Relaxed structures: BaV2P2

In BaV2P2, one V atom in 10 was replaced by Cr or Mo. All runs used one cell of 25 atoms, in which the atoms and the lattice relaxed.

BaV2P2 (I4/mmm), relaxed in r2SCAN+rVV10:
{"group": "I4/mmm", "cell": {"a": 3.8, "c": 13.51}, "sites": [["Ba", "2a", 0, 0, 0], ["P", "4e", 0, 0, 0.3575], ["V", "4d", 0, 0.5, 0.25]]}

BaV2P2 (I4/mmm), relaxed in HSE06:
{"group": "I4/mmm", "cell": {"a": 3.775, "c": 13.52}, "sites": [["Ba", "2a", 0, 0, 0], ["P", "4e", 0, 0, 0.3577], ["V", "4d", 0, 0.5, 0.25]]}

BaV2P2 (I4/mmm), relaxed in HSE12:
{"group": "I4/mmm", "cell": {"a": 3.762, "c": 13.535}, "sites": [["Ba", "2a", 0, 0, 0], ["P", "4e", 0, 0, 0.3578], ["V", "4d", 0, 0.5, 0.25]]}

Cr substituting for V in BaV2P2 (I4/mmm), 1 in 10, relaxed in r2SCAN:
{"group": "I-4", "cell": {"a": 8.485, "c": 13.619}, "sites": [["Ba", "2d", 0, 0.5, 0.75], ["Ba", "8g", 0.1003, 0.2002, 0.2501], ["Cr", "2a", 0, 0, 0], ["P", "4f", 0, 0.5, 0.1067], ["P", "8g", 0.0977, 0.196, 0.8934], ["P", "8g", 0.0997, 0.2007, 0.6067], ["V", "2b", 0, 0, 0.5], ["V", "8g", 0.0995, 0.7027, 0], ["V", "8g", 0.1007, 0.6994, 0.4999]]}

Cr substituting for V in BaV2P2 (I4/mmm), 1 in 10, relaxed in PBEsol:
{"group": "I-4", "cell": {"a": 8.394, "c": 13.373}, "sites": [["Ba", "2d", 0, 0.5, 0.75], ["Ba", "8g", 0.1004, 0.2003, 0.2502], ["Cr", "2a", 0, 0, 0], ["P", "4f", 0, 0.5, 0.1089], ["P", "8g", 0.0975, 0.1958, 0.8913], ["P", "8g", 0.0999, 0.2005, 0.6091], ["V", "2b", 0, 0, 0.5], ["V", "8g", 0.0996, 0.7025, 0], ["V", "8g", 0.1005, 0.6995, 0.5002]]}

Cr substituting for V in BaV2P2 (I4/mmm), 1 in 10, relaxed in r2SCAN+rVV10:
{"group": "I-4", "cell": {"a": 8.453, "c": 13.556}, "sites": [["Ba", "2d", 0, 0.5, 0.75], ["Ba", "8g", 0.1004, 0.2002, 0.2501], ["Cr", "2a", 0, 0, 0], ["P", "4f", 0, 0.5, 0.1075], ["P", "8g", 0.0977, 0.196, 0.8926], ["P", "8g", 0.0997, 0.2007, 0.6075], ["V", "2b", 0, 0, 0.5], ["V", "8g", 0.0995, 0.7027, 0], ["V", "8g", 0.1006, 0.6995, 0.4999]]}

Cr substituting for V in BaV2P2 (I4/mmm), 1 in 10, relaxed in HSE06:
{"group": "I-4", "cell": {"a": 8.393, "c": 13.597}, "sites": [["Ba", "2d", 0, 0.5, 0.75], ["Ba", "8g", 0.1006, 0.2001, 0.2501], ["Cr", "2a", 0, 0, 0], ["P", "4f", 0, 0.5, 0.1072], ["P", "8g", 0.0978, 0.197, 0.892], ["P", "8g", 0.0992, 0.2012, 0.6075], ["V", "2b", 0, 0, 0.5], ["V", "8g", 0.0997, 0.7039, 0], ["V", "8g", 0.1011, 0.6996, 0.4993]]}

Cr substituting for V in BaV2P2 (I4/mmm), 1 in 10, relaxed in HSE12:
{"group": "I-4", "cell": {"a": 8.369, "c": 13.608}, "sites": [["Ba", "2d", 0, 0.5, 0.75], ["Ba", "8g", 0.1006, 0.2, 0.2499], ["Cr", "2a", 0, 0, 0], ["P", "4f", 0, 0.5, 0.1066], ["P", "8g", 0.0981, 0.1985, 0.8925], ["P", "8g", 0.0987, 0.2014, 0.6084], ["V", "2b", 0, 0, 0.5], ["V", "8g", 0.1007, 0.7037, 0.9999], ["V", "8g", 0.1008, 0.7014, 0.4989]]}

Mo substituting for V in BaV2P2 (I4/mmm), 1 in 10, relaxed in r2SCAN:
{"group": "I-4", "cell": {"a": 8.523, "c": 13.657}, "sites": [["Ba", "2d", 0, 0.5, 0.75], ["Ba", "8g", 0.0991, 0.1992, 0.2498], ["Mo", "2a", 0, 0, 0], ["P", "4f", 0, 0.5, 0.1076], ["P", "8g", 0.0985, 0.2004, 0.6058], ["P", "8g", 0.1015, 0.2029, 0.8907], ["V", "2b", 0, 0, 0.5], ["V", "8g", 0.0999, 0.6993, 0.0002], ["V", "8g", 0.1015, 0.6991, 0.4989]]}

Mo substituting for V in BaV2P2 (I4/mmm), 1 in 10, relaxed in PBEsol:
{"group": "I-4", "cell": {"a": 8.433, "c": 13.4}, "sites": [["Ba", "2d", 0, 0.5, 0.75], ["Ba", "8g", 0.0989, 0.1991, 0.2498], ["Mo", "2a", 0, 0, 0], ["P", "4f", 0, 0.5, 0.1099], ["P", "8g", 0.0984, 0.2004, 0.6085], ["P", "8g", 0.1018, 0.2035, 0.8889], ["V", "2b", 0, 0, 0.5], ["V", "8g", 0.1001, 0.6988, 0.0002], ["V", "8g", 0.1011, 0.6998, 0.4989]]}

Mo substituting for V in BaV2P2 (I4/mmm), 1 in 10, relaxed in r2SCAN+rVV10:
{"group": "I-4", "cell": {"a": 8.49, "c": 13.593}, "sites": [["Ba", "2d", 0, 0.5, 0.75], ["Ba", "8g", 0.099, 0.1991, 0.2498], ["Mo", "2a", 0, 0, 0], ["P", "4f", 0, 0.5, 0.1085], ["P", "8g", 0.0985, 0.2004, 0.6067], ["P", "8g", 0.1016, 0.2031, 0.89], ["V", "2b", 0, 0, 0.5], ["V", "8g", 0.0999, 0.6991, 0.0002], ["V", "8g", 0.1014, 0.6992, 0.4989]]}

Mo substituting for V in BaV2P2 (I4/mmm), 1 in 10, relaxed in HSE06:
{"group": "I-4", "cell": {"a": 8.431, "c": 13.63}, "sites": [["Ba", "2b", 0, 0, 0.5], ["Ba", "8g", 0.0988, 0.6988, 0.9998], ["Mo", "2d", 0, 0.5, 0.75], ["P", "4e", 0, 0, 0.1407], ["P", "8g", 0.098, 0.7003, 0.3565], ["P", "8g", 0.1017, 0.7026, 0.6398], ["V", "2c", 0, 0.5, 0.25], ["V", "8g", 0.0996, 0.1983, 0.7502], ["V", "8g", 0.102, 0.1983, 0.2483]]}

Mo substituting for V in BaV2P2 (I4/mmm), 1 in 10, relaxed in HSE12:
{"group": "I-4", "cell": {"a": 8.406, "c": 13.646}, "sites": [["Ba", "2d", 0, 0.5, 0.75], ["Ba", "8g", 0.0986, 0.1987, 0.2498], ["Mo", "2a", 0, 0, 0], ["P", "4f", 0, 0.5, 0.1102], ["P", "8g", 0.0982, 0.2002, 0.6056], ["P", "8g", 0.102, 0.2021, 0.8893], ["V", "2b", 0, 0, 0.5], ["V", "8g", 0.0988, 0.6979, 0.0002], ["V", "8g", 0.1024, 0.6964, 0.4982]]}
